Relaxed structures from a DFT study of an O vacancy near the interface of amorphous Al2O3 on amorphous InGaZn4O7

They can include metastable forms and reference structures, such as a clean host or a free molecule. Learned potentials proposed many of the starting structures, and made any amorphous part.

A periodic cell (Al52Ga11In11O154Zn44, charge +1, net moment 1 μB), relaxed in HSE06:
272
Lattice="11 0 0 0 11 0 0 0 25.5228" pbc="T T T"
Al 3.654 1.36 0.02
Zn 3.583 4.401 0.057
O 8.605 7.752 0.101
Zn 0.596 1.363 0.239
O 5.544 3.936 0.166
Al 10.7 4.593 0.33
Zn 2.221 6.976 0.34
Zn 5.109 8.592 0.324
Ga 6.668 0.486 0.503
O 7.103 9.737 0.497
In 7.58 5.808 0.647
Zn 10.522 7.886 0.591
O 3.231 8.814 0.756
Zn 8.643 2.275 1.44
O 3.002 5.635 1.411
O 6.025 7.206 1.384
O 3.984 1.876 1.675
O 10.458 1.553 1.842
O 6.879 1.354 2.099
O 7.795 3.959 2.06
O 10.892 4.485 2.108
O 0.889 7.59 2.118
In 7.771 8.449 2.066
In 5.743 3.202 2.265
Zn 4.477 6.534 2.369
O 8.646 6.565 2.474
Zn 1.39 5.692 2.589
Zn 2.401 8.911 2.624
Zn 10.78 10.879 2.811
O 9.568 9.345 2.906
O 1.722 10.698 2.926
Ga 3.074 0.969 3.032
Zn 0.352 2.794 3.164
O 4.888 4.885 3.292
In 8.959 4.835 3.623
Zn 10.537 7.731 3.602
O 3.813 7.915 3.618
O 6.972 9.577 3.585
O 4.416 0.024 3.835
O 2.202 2.457 3.782
Zn 6.312 0.653 3.856
O 5.556 2.556 4.355
Zn 5.314 8.944 4.433
O 1.988 5.465 4.451
In 3.465 3.858 4.632
Ga 8.64 10.005 4.551
O 10.22 3.391 4.684
O 10.273 0.148 4.772
Zn 5.765 5.725 4.826
O 0.939 8.381 4.903
O 9.994 6.285 4.983
Zn 2.628 7.323 5.087
O 7.676 0.411 5.334
O 7.598 5.039 5.268
Zn 0.926 10.298 5.387
O 6.344 7.379 5.552
Zn 4.257 0.468 5.721
In 0.408 4.824 5.73
O 8.95 8.597 5.692
Zn 9.422 1.552 5.916
Ga 8.117 6.868 5.89
O 4.659 4.648 6.081
O 2.413 0.231 6.224
In 6.452 3.227 6.183
O 5.1 9.749 6.185
In 10.719 7.902 6.629
O 1.828 3.595 6.679
O 3.254 7.745 6.86
Zn 6.638 10.818 6.904
O 5.375 1.463 7.012
Zn 1.539 1.68 7.049
O 8.186 2.449 7.135
Zn 5.341 8.15 7.237
O 0.575 6.145 7.425
O 0.705 9.507 7.435
Zn 2.784 9.594 7.459
O 10.709 1.483 7.582
O 8.776 6.951 7.701
Zn 4.697 5.126 7.969
O 6.265 4.049 8.189
Zn 2.342 6.789 8.24
O 6.77 9.649 8.437
Zn 9.704 2.863 8.54
Ga 1.981 3.85 8.536
O 5.618 6.764 8.532
Zn 4.244 1.195 8.575
Zn 0.036 10.853 8.652
Zn 6.998 2.371 8.802
Zn 7.314 5.633 8.846
O 2.569 2.136 8.905
O 3.844 10.313 8.928
Zn 10.269 5.716 8.974
O 3.132 5.134 9.12
In 8.333 8.527 9.146
O 8.799 4.476 9.334
O 0.41 4.014 9.436
O 9.513 10.137 9.7
O 2.342 7.766 9.845
O 5.69 1.413 9.933
O 8.568 2.051 10.076
Zn 5.705 10.248 10.085
O 10.457 7.135 10.271
O 1.175 10.974 10.251
O 7.548 7.093 10.405
Zn 5.536 7.284 10.397
In 2.853 9.625 10.694
Ga 8.57 0.381 10.825
In 2.144 1.701 10.981
Ga 8.429 3.685 11.106
Ga 1.095 7.275 11.068
Zn 3.477 5.11 11.232
O 4.764 8.848 11.236
Ga 5.405 2.477 11.394
O 6.61 3.897 11.357
Zn 0.415 4.406 11.4
Zn 10.792 9.982 11.403
O 7.185 10.383 11.359
O 3.706 3.189 11.514
Zn 8.989 6.962 11.728
O 3.476 0.325 11.823
O 9.603 4.939 11.842
O 4.948 6.15 11.943
O 1.715 5.782 12.055
O 1.203 8.822 12.052
O 9.792 0.431 12.178
O 0.73 2.66 12.166
O 9.409 8.652 12.656
Zn 6.465 5.297 12.779
O 8.46 2.643 12.893
Zn 4.727 7.858 12.972
Zn 7.75 9.589 13.023
O 5.624 1.639 13.133
Ga 10.186 1.98 13.127
Al 4.109 0.548 13.421
O 7.992 6.237 13.61
Zn 0.025 8.585 13.696
Zn 9.662 5.292 13.795
O 3.011 7.545 13.892
Al 2.013 6.083 14.033
Ga 7.108 2.428 14.109
Zn 4.298 3.264 14.075
O 6.335 8.334 14.098
Zn 1.56 2.703 14.151
O 2.718 4.442 14.248
O 0.234 6.675 14.246
O 3.18 1.672 14.297
O 6.172 4.069 14.347
O 4.218 9.997 14.335
O 0.182 1.268 14.442
O 10.536 3.75 14.398
O 7.201 10.647 14.606
Al 2.85 8.937 14.946
O 1.232 9.643 14.855
Al 7.552 7.314 14.963
Al 5.781 9.764 15.236
Al 0.356 0.016 15.569
O 7.789 1.898 15.769
O 9.009 7.838 15.839
Al 8.11 0.19 15.975
O 4.335 5.694 16.027
O 1.837 6.03 16.018
O 9.698 10.436 15.96
Al 10.75 3.787 16.112
Al 5.879 4.779 16.06
Al 0.199 6.711 16.063
O 4.571 3.249 16.174
Al 2.96 4.438 16.157
O 6.799 6.376 16.226
O 1.48 3.272 16.275
O 5.308 0.171 16.549
O 10.099 5.435 16.59
O 3.168 8.433 16.597
O 6.327 8.902 16.692
Al 9.714 8.968 16.945
O 7.377 4.164 16.999
O 0.878 0.552 17.082
Al 4.814 1.782 17.115
O 0.309 8.197 17.064
O 9.827 2.912 17.26
Al 3.463 6.503 17.4
Al 1.597 2.013 17.537
Al 7.944 2.541 17.517
Al 8.541 5.375 17.531
O 7.706 0.022 17.722
Al 6.394 7.458 17.777
Al 1.897 8.664 17.809
O 3.052 4.736 17.947
O 3.258 1.528 17.953
Al 6.048 10.239 17.951
O 6.151 2.328 18.212
O 4.983 6.591 18.438
O 7.762 6.603 18.552
O 2.366 7.213 18.632
O 9.467 9.454 18.641
O 1.077 2.944 18.941
O 2.151 10.019 18.865
O 8.786 1.905 19.088
Al 10.18 3.103 19.106
O 9.173 4.623 19.119
O 5.983 8.831 19.076
Al 8.908 0.146 19.197
O 5.039 0.113 19.307
Al 3.276 0.326 19.252
Al 2.495 4.186 19.492
Al 5.725 3.099 19.717
O 6.424 4.703 20.046
O 3.935 3.109 20.116
O 1.112 5.29 20.085
Al 8.124 5.649 20.127
Al 5.154 5.937 20.062
Al 9.924 8.585 20.084
O 0.639 8.393 20.234
O 10.622 0.181 20.34
Al 1.997 6.951 20.338
O 9.136 7.155 20.538
Al 1.163 10.106 20.461
O 7.75 10.797 20.541
O 3.545 5.581 20.635
Al 5.029 8.644 20.554
Al 6.072 0.33 20.799
O 2.416 0.391 20.812
O 10.524 3.016 20.95
O 3.29 8.349 20.971
O 5.904 2.047 21.135
O 5.828 7.152 21.181
Al 0.569 4.341 21.43
O 5.306 9.988 21.649
Al 10.747 1.427 21.688
Al 4.264 2.632 21.849
O 8.402 5.442 21.999
O 2.183 3.761 22.053
O 1.839 6.637 22.141
Al 8.424 10.559 22.183
Al 8.992 7.113 22.267
O 0.927 10.05 22.412
O 9.224 1.175 22.535
Al 3.278 5.341 22.507
Al 2.357 0.321 22.606
Al 2.969 8.076 22.74
O 3.969 1.147 22.77
O 4.714 4.091 22.807
O 1.073 1.614 22.936
O 7.65 7.939 22.945
O 6.884 0.279 23.032
O 10.778 4.826 22.956
Al 5.965 7.228 23.059
O 4.201 6.841 23.17
O 10.45 7.534 23.156
Al 8.966 4.492 23.344
O 7.527 3.359 23.415
Al 5.09 10.558 23.376
Al 10.767 9.264 23.542
O 3.275 9.842 23.483
Al 7.886 1.655 23.577
Al 0.817 6.352 23.637
O 9.08 9.852 23.697
Al 1.669 3.268 23.779
Al 6.035 4.239 23.994
O 2.276 5.106 24.089
O 5.786 8.859 24.059
O 6.564 5.894 24.165
O 1.888 7.911 24.19
Al 7.748 8.885 24.493
O 3.054 2.756 24.75
Al 2.163 9.585 25.037
O 5.075 0.406 25.072
O 0.418 3.175 25.094
O 9.084 4.712 25.109
O 0.329 9.533 25.218
O 8.063 1.445 25.282
O 2.203 0.345 25.444
O 0.319 6.177 25.392

A periodic cell (Al52Ga11In11O154Zn44), relaxed in HSE06:
272
Lattice="11 0 0 0 11 0 0 0 25.5228" pbc="T T T"
Al 3.64 1.344 0.024
Zn 3.589 4.386 0.031
O 8.585 7.752 0.138
Zn 0.583 1.355 0.188
O 5.532 3.868 0.156
Al 10.694 4.588 0.319
Zn 2.253 6.949 0.321
Zn 5.109 8.617 0.345
Ga 6.66 0.482 0.482
Zn 10.527 7.892 0.515
O 7.042 9.718 0.531
In 7.583 5.815 0.636
O 3.22 8.814 0.763
Zn 8.631 2.28 1.375
O 3.009 5.612 1.41
O 6.023 7.193 1.398
O 3.975 1.853 1.684
O 10.451 1.551 1.815
O 7.79 3.962 2.042
O 6.885 1.349 2.082
O 10.887 4.478 2.1
O 0.878 7.588 2.107
In 7.762 8.442 2.08
In 5.739 3.188 2.253
Zn 4.475 6.52 2.368
O 8.66 6.57 2.511
Zn 1.382 5.692 2.567
Zn 2.385 8.89 2.606
Zn 10.74 10.888 2.78
O 9.557 9.346 2.921
Ga 3.07 0.956 3.04
O 1.699 10.674 3.029
Zn 0.344 2.791 3.147
O 4.885 4.87 3.294
In 8.949 4.819 3.619
Zn 10.512 7.701 3.565
O 3.811 7.906 3.617
O 6.972 9.572 3.605
O 4.416 0.013 3.839
Zn 6.32 0.641 3.841
O 2.193 2.445 3.783
O 5.567 2.541 4.349
O 1.975 5.46 4.441
Zn 5.311 8.931 4.433
In 3.454 3.854 4.624
Ga 8.648 10.001 4.566
O 10.222 3.395 4.675
O 10.279 0.151 4.767
Zn 5.767 5.709 4.826
O 0.935 8.373 4.879
O 9.973 6.293 5.003
Zn 2.623 7.312 5.08
Zn 1.013 10.318 5.209
O 7.68 0.41 5.341
O 7.594 5.015 5.268
O 6.352 7.361 5.554
Zn 4.265 0.457 5.727
In 0.398 4.829 5.73
O 8.939 8.611 5.737
Zn 9.425 1.533 5.929
Ga 8.129 6.856 5.894
O 4.65 4.634 6.077
O 2.412 0.222 6.208
In 6.455 3.214 6.177
O 5.108 9.737 6.187
In 10.738 7.932 6.607
O 1.809 3.586 6.677
O 3.251 7.734 6.853
Zn 6.643 10.807 6.908
O 5.376 1.455 7.016
Zn 1.527 1.663 7.04
O 8.19 2.445 7.14
Zn 5.33 8.135 7.234
O 0.566 6.157 7.417
O 0.729 9.478 7.483
Zn 2.759 9.587 7.461
O 10.704 1.475 7.594
O 8.75 6.925 7.716
Zn 4.693 5.117 7.967
O 6.266 4.047 8.181
Zn 2.333 6.788 8.241
O 6.774 9.653 8.45
Zn 9.704 2.862 8.549
Ga 1.976 3.839 8.533
O 5.609 6.759 8.538
Zn 4.242 1.187 8.579
Zn 0.04 10.839 8.654
Zn 6.998 2.372 8.804
Zn 7.316 5.635 8.836
O 2.562 2.123 8.898
O 3.84 10.303 8.923
Zn 10.261 5.723 8.966
O 3.125 5.126 9.111
In 8.337 8.521 9.143
O 8.796 4.475 9.343
O 0.405 4.016 9.432
O 9.508 10.135 9.705
O 5.687 1.415 9.935
O 2.357 7.748 9.857
O 8.563 2.052 10.081
Zn 5.708 10.247 10.094
O 10.457 7.134 10.273
O 1.177 10.973 10.258
O 7.547 7.098 10.413
Zn 5.536 7.28 10.403
In 2.854 9.619 10.695
Ga 8.568 0.382 10.83
In 2.147 1.698 10.986
Ga 8.426 3.688 11.114
Ga 1.095 7.271 11.072
Zn 3.474 5.113 11.243
O 4.767 8.848 11.242
Ga 5.404 2.482 11.398
O 6.608 3.902 11.363
Zn 0.41 4.405 11.402
Zn 10.789 9.982 11.408
O 7.18 10.395 11.374
O 3.702 3.189 11.49
Zn 8.988 6.967 11.738
O 3.485 0.321 11.821
O 9.6 4.943 11.851
O 4.95 6.152 11.952
O 1.204 8.822 12.047
O 1.712 5.778 12.056
O 9.796 0.438 12.176
O 0.73 2.66 12.165
O 9.411 8.664 12.659
Zn 6.471 5.305 12.794
O 8.462 2.648 12.895
Zn 4.738 7.863 12.988
Zn 7.745 9.593 13.036
O 5.627 1.644 13.135
Ga 10.189 1.983 13.134
Al 4.117 0.545 13.422
O 7.999 6.25 13.627
Zn 0.029 8.598 13.703
Zn 9.667 5.297 13.807
O 3.013 7.547 13.892
Ga 7.112 2.431 14.117
Zn 4.302 3.264 14.102
Al 2.01 6.086 14.053
O 6.346 8.347 14.111
Zn 1.559 2.701 14.167
O 2.721 4.443 14.248
O 0.227 6.688 14.239
O 3.18 1.673 14.282
O 4.229 10.001 14.346
O 0.179 1.26 14.445
O 10.55 3.752 14.401
O 6.175 4.074 14.351
O 7.208 10.662 14.613
O 1.247 9.652 14.846
Al 7.564 7.329 14.989
Al 2.859 8.936 14.954
Al 5.791 9.783 15.267
Al 0.36 0.009 15.58
O 7.806 1.905 15.764
O 9.031 7.829 15.875
Al 8.131 0.195 15.98
O 4.327 5.695 16.031
O 1.815 6.024 16.005
O 9.709 10.42 15.976
Al 10.765 3.795 16.119
Al 5.882 4.791 16.069
Al 0.18 6.733 16.063
O 4.574 3.251 16.177
Al 2.954 4.445 16.167
O 6.777 6.395 16.227
O 1.492 3.266 16.28
O 5.316 0.173 16.57
O 10.103 5.436 16.587
O 3.177 8.424 16.599
O 6.371 8.922 16.708
O 7.394 4.178 16.981
Al 9.717 8.969 17.011
O 0.899 0.555 17.08
Al 4.826 1.789 17.13
O 0.327 8.217 17.058
O 9.844 2.908 17.254
Al 3.475 6.504 17.42
Al 7.956 2.553 17.519
Al 8.555 5.38 17.544
Al 1.609 2.013 17.559
O 7.726 0.044 17.717
Al 6.398 7.47 17.791
Al 1.906 8.672 17.82
O 3.274 1.533 17.963
O 3.049 4.743 17.952
Al 6.077 10.266 17.995
O 6.163 2.353 18.204
O 4.992 6.581 18.444
O 7.762 6.605 18.554
O 2.369 7.217 18.636
O 9.475 9.464 18.695
O 1.083 2.959 18.949
O 2.204 10.031 18.856
O 8.785 1.928 19.086
Al 10.19 3.102 19.11
O 9.181 4.62 19.109
O 5.962 8.827 19.074
Al 8.925 0.166 19.199
O 5.087 0.146 19.347
Al 3.327 0.335 19.269
Al 2.513 4.21 19.517
Al 5.742 3.096 19.725
O 6.442 4.701 20.046
O 3.943 3.1 20.114
O 1.111 5.312 20.082
Al 8.159 5.661 20.134
Al 5.169 5.928 20.072
O 0.635 8.434 20.223
O 10.692 0.271 20.262
Al 1.937 7 20.336
Al 9.873 8.687 20.263
Al 1.169 10.14 20.424
O 9.223 7.106 20.512
O 7.746 10.833 20.509
O 3.561 5.556 20.639
Al 5.017 8.636 20.555
O 2.44 0.402 20.807
Al 6.117 0.339 20.917
O 10.513 3.041 20.959
O 3.282 8.331 20.969
O 5.914 2.076 21.156
O 5.833 7.151 21.187
Al 0.559 4.367 21.425
Al 10.759 1.434 21.664
O 5.266 9.967 21.651
Al 4.277 2.623 21.846
O 2.171 3.774 22.042
O 8.393 5.468 22.009
O 1.829 6.637 22.139
Al 8.57 10.377 22.068
Al 9.004 7.164 22.241
O 0.932 10.079 22.402
O 9.251 1.092 22.491
Al 3.277 5.334 22.497
Al 2.354 0.32 22.592
Al 2.972 8.067 22.736
O 3.963 1.147 22.776
O 4.709 4.072 22.823
O 6.826 0.28 22.945
O 1.077 1.624 22.933
O 10.78 4.831 22.963
O 7.644 7.893 22.998
Al 5.964 7.203 23.07
O 4.2 6.826 23.165
O 10.443 7.529 23.207
Al 8.961 4.497 23.332
O 7.558 3.319 23.398
Al 5.083 10.545 23.373
Al 7.902 1.578 23.502
Al 10.694 9.301 23.472
O 3.264 9.839 23.487
Al 0.813 6.358 23.638
Al 1.657 3.268 23.764
O 9.016 9.89 23.794
Al 6.053 4.186 23.989
O 2.28 5.098 24.089
O 5.772 8.847 24.069
O 6.54 5.853 24.189
O 1.914 7.886 24.201
Al 7.723 8.883 24.51
O 3.018 2.734 24.764
Al 2.146 9.57 25.016
O 5.059 0.391 25.073
O 0.398 3.17 25.08
O 9.078 4.713 25.106
O 8.046 1.418 25.235
O 0.318 9.529 25.162
O 0.331 6.165 25.4
O 2.192 0.32 25.491

A periodic cell (Al52Ga11In11O155Zn44), relaxed in r2SCAN:
273
Lattice="11 0 0 0 11 0 0 0 25.5228" pbc="T T T"
Al 3.591 1.358 0.011
Zn 0.574 1.357 0.208
Zn 3.419 4.339 0.164
O 8.574 7.738 0.225
O 5.407 3.962 0.277
Al 10.624 4.604 0.315
Zn 2.301 6.925 0.324
Zn 5.088 8.645 0.325
Zn 10.544 7.891 0.446
Ga 6.642 0.492 0.507
O 6.992 9.718 0.573
In 7.547 5.796 0.842
O 3.217 8.83 0.783
O 5.97 7.179 1.376
Zn 8.619 2.273 1.464
O 2.931 5.609 1.514
O 3.925 1.868 1.683
O 10.429 1.554 1.858
O 6.847 1.355 2.121
O 7.738 3.941 2.116
O 10.762 4.511 2.136
O 0.816 7.629 2.115
In 7.735 8.479 2.131
In 5.662 3.171 2.322
Zn 4.444 6.519 2.394
Zn 1.272 5.733 2.588
O 8.543 6.587 2.648
Zn 2.353 8.893 2.61
Zn 10.73 10.897 2.822
Ga 3.034 0.956 3.046
O 9.525 9.374 2.975
O 1.673 10.673 3.036
Zn 0.329 2.81 3.149
O 4.871 4.888 3.348
Zn 10.492 7.73 3.594
O 3.784 7.915 3.622
In 8.941 4.804 3.679
O 6.934 9.588 3.669
Zn 6.309 0.604 3.849
O 2.157 2.455 3.787
O 4.396 10.988 3.81
O 5.458 2.498 4.411
O 1.926 5.482 4.447
Zn 5.233 8.975 4.45
Ga 8.646 10.031 4.618
O 10.217 3.37 4.724
In 3.4 3.87 4.688
O 10.288 0.17 4.811
Zn 5.741 5.768 4.854
O 0.926 8.387 4.885
O 9.95 6.314 5.037
Zn 2.602 7.309 5.082
O 7.562 5.017 5.308
Zn 1.022 10.332 5.264
O 7.666 0.454 5.353
O 6.364 7.402 5.581
Zn 4.325 0.587 5.676
In 0.378 4.843 5.767
O 8.936 8.653 5.802
Zn 9.455 1.594 5.915
Ga 8.138 6.878 5.92
O 4.648 4.673 6.108
O 2.475 0.282 6.163
In 6.457 3.253 6.189
O 5.045 9.787 6.213
O 1.862 3.606 6.65
In 10.756 7.972 6.647
O 3.293 7.736 6.827
Zn 6.648 10.814 6.911
O 5.425 1.477 7.049
Zn 1.554 1.675 7.017
O 8.222 2.485 7.136
Zn 5.392 8.174 7.25
O 0.601 6.184 7.436
O 0.816 9.546 7.431
Zn 2.9 9.63 7.37
O 10.741 1.514 7.584
O 8.778 6.918 7.736
Zn 4.703 5.135 7.988
O 6.267 4.05 8.218
Zn 2.382 6.814 8.221
O 6.774 9.61 8.411
Zn 9.732 2.892 8.53
Ga 2.006 3.857 8.515
O 5.622 6.771 8.539
Zn 4.265 1.206 8.578
Zn 0.091 10.872 8.626
Zn 7.022 2.358 8.78
O 2.593 2.139 8.878
Zn 7.319 5.638 8.854
Zn 10.265 5.742 8.946
O 3.883 10.32 8.919
O 3.138 5.146 9.132
In 8.371 8.528 9.174
O 8.815 4.49 9.329
O 0.421 4.026 9.398
O 9.554 10.165 9.667
O 2.379 7.755 9.841
O 5.724 1.403 9.93
O 8.591 2.061 10.056
Zn 5.718 10.242 10.061
O 10.447 7.177 10.236
O 1.196 10.992 10.245
O 7.55 7.085 10.425
Zn 5.543 7.294 10.395
In 2.872 9.628 10.68
Ga 8.593 0.391 10.801
In 2.176 1.717 10.968
Ga 1.094 7.288 11.037
Ga 8.45 3.696 11.092
Zn 3.49 5.125 11.219
O 4.79 8.859 11.242
O 6.628 3.926 11.328
O 7.225 10.341 11.306
Ga 5.44 2.494 11.375
Zn 0.436 4.419 11.357
Zn 10.816 10.013 11.396
O 3.736 3.203 11.496
Zn 9.003 6.964 11.734
O 3.511 0.331 11.806
O 9.633 4.957 11.819
O 4.961 6.155 11.938
O 1.721 5.793 12.023
O 1.216 8.835 12.027
O 0.754 2.686 12.14
O 9.8 0.447 12.172
O 9.425 8.67 12.628
Zn 6.496 5.323 12.754
O 8.477 2.66 12.86
Zn 4.761 7.859 12.974
Zn 7.766 9.596 13.003
O 5.668 1.636 13.108
Ga 10.21 2.009 13.116
Al 4.151 0.548 13.405
O 8.031 6.249 13.589
Zn 0.035 8.608 13.671
Zn 9.693 5.293 13.773
O 3.029 7.551 13.852
Zn 4.342 3.282 14.041
Al 2.017 6.093 13.987
Ga 7.139 2.438 14.096
Zn 1.608 2.704 14.117
O 6.369 8.332 14.089
O 2.76 4.455 14.187
O 0.227 6.69 14.184
O 3.23 1.683 14.282
O 6.213 4.09 14.311
O 4.254 9.997 14.319
O 0.244 1.252 14.382
O 10.548 3.731 14.358
O 7.242 10.645 14.585
O 1.263 9.63 14.82
Al 2.884 8.93 14.927
Al 7.608 7.329 14.951
Al 5.816 9.774 15.235
Al 0.395 0.01 15.53
O 7.819 1.9 15.745
O 9.087 7.84 15.821
O 1.826 6.026 15.931
O 9.743 10.435 15.94
Al 8.156 0.194 15.959
Al 5.919 4.788 16.035
O 4.382 5.733 15.975
Al 0.19 6.733 16.015
O 4.621 3.274 16.138
Al 10.781 3.781 16.079
Al 2.981 4.482 16.099
O 1.524 3.275 16.212
O 6.886 6.375 16.224
O 5.362 0.179 16.528
O 10.114 5.425 16.537
O 3.212 8.429 16.577
O 6.384 8.905 16.68
O 0.939 0.542 17.034
O 7.409 4.154 16.959
Al 9.764 8.982 16.96
Al 4.867 1.803 17.086
O 0.359 8.197 17.058
O 9.881 2.854 17.204
Al 3.561 6.527 17.391
Al 1.652 2.011 17.479
Al 7.984 2.542 17.512
Al 8.549 5.393 17.485
O 7.762 0.019 17.707
Al 6.469 7.475 17.788
Al 1.946 8.667 17.822
O 3.31 1.536 17.903
O 3.085 4.774 17.878
Al 6.102 10.257 17.954
O 6.19 2.337 18.202
O 5.075 6.564 18.417
O 7.822 6.609 18.56
O 2.467 7.221 18.62
O 9.504 9.435 18.662
O 2.217 10.054 18.836
O 1.13 2.964 18.866
O 9.21 4.576 19.026
O 8.815 1.91 19.073
Al 10.235 3.077 19.062
O 6.037 8.833 19.066
Al 8.958 0.149 19.234
Al 3.332 0.361 19.235
O 5.09 0.122 19.295
Al 2.535 4.199 19.415
Al 5.75 3.103 19.721
O 3.947 3.132 20.021
O 6.505 4.69 20.054
O 1.206 5.295 20.075
Al 8.253 5.592 20.121
Al 5.257 5.946 20.064
Al 10.029 8.499 20.055
O 0.758 8.418 20.162
O 10.671 0.255 20.278
Al 2.095 6.97 20.335
O 9.389 6.971 20.448
Al 1.191 10.161 20.428
O 3.642 5.612 20.625
Al 5.091 8.666 20.556
O 7.763 10.835 20.55
O 2.457 0.449 20.789
Al 6.101 0.372 20.823
O 10.583 3.034 20.886
O 3.373 8.353 20.971
O 5.841 2.068 21.141
O 5.93 7.18 21.176
Al 0.661 4.313 21.405
O 9.506 9.166 21.636
O 5.328 10.01 21.648
Al 10.722 1.464 21.672
Al 4.097 2.675 21.807
O 2.333 3.69 22.01
O 8.518 5.457 21.994
O 1.936 6.66 22.138
Al 9.119 7.241 22.176
Al 8.418 10.503 22.219
O 0.964 10.081 22.369
O 9.214 1.153 22.527
Al 3.344 5.353 22.5
Al 2.331 0.355 22.595
O 3.94 1.173 22.787
O 4.685 4.086 22.783
Al 3.042 8.078 22.751
O 1.034 1.651 22.931
O 6.852 0.307 23.027
O 0.181 4.71 23.029
Al 6.033 7.203 23.046
O 7.731 7.775 23.088
O 4.295 6.834 23.174
O 10.519 7.464 23.238
Al 10.639 9.286 23.366
Al 5.08 10.606 23.363
O 7.298 3.288 23.502
O 3.294 9.848 23.488
Al 7.893 1.645 23.588
Al 8.221 4.81 23.55
Al 0.893 6.317 23.637
Al 1.543 3.385 23.752
O 8.975 9.915 23.878
Al 5.809 4.107 24.096
O 2.411 5.145 24.122
O 6.659 5.691 24.074
O 5.829 8.843 24.057
O 1.992 7.865 24.222
Al 7.734 8.852 24.565
O 2.946 2.747 24.751
Al 2.132 9.555 25.002
O 5.048 0.434 25.078
O 8.987 4.781 25.149
O 0.308 9.505 25.078
O 0.39 3.177 25.187
O 8.056 1.444 25.312
O 0.364 6.141 25.422
O 2.165 0.306 25.489
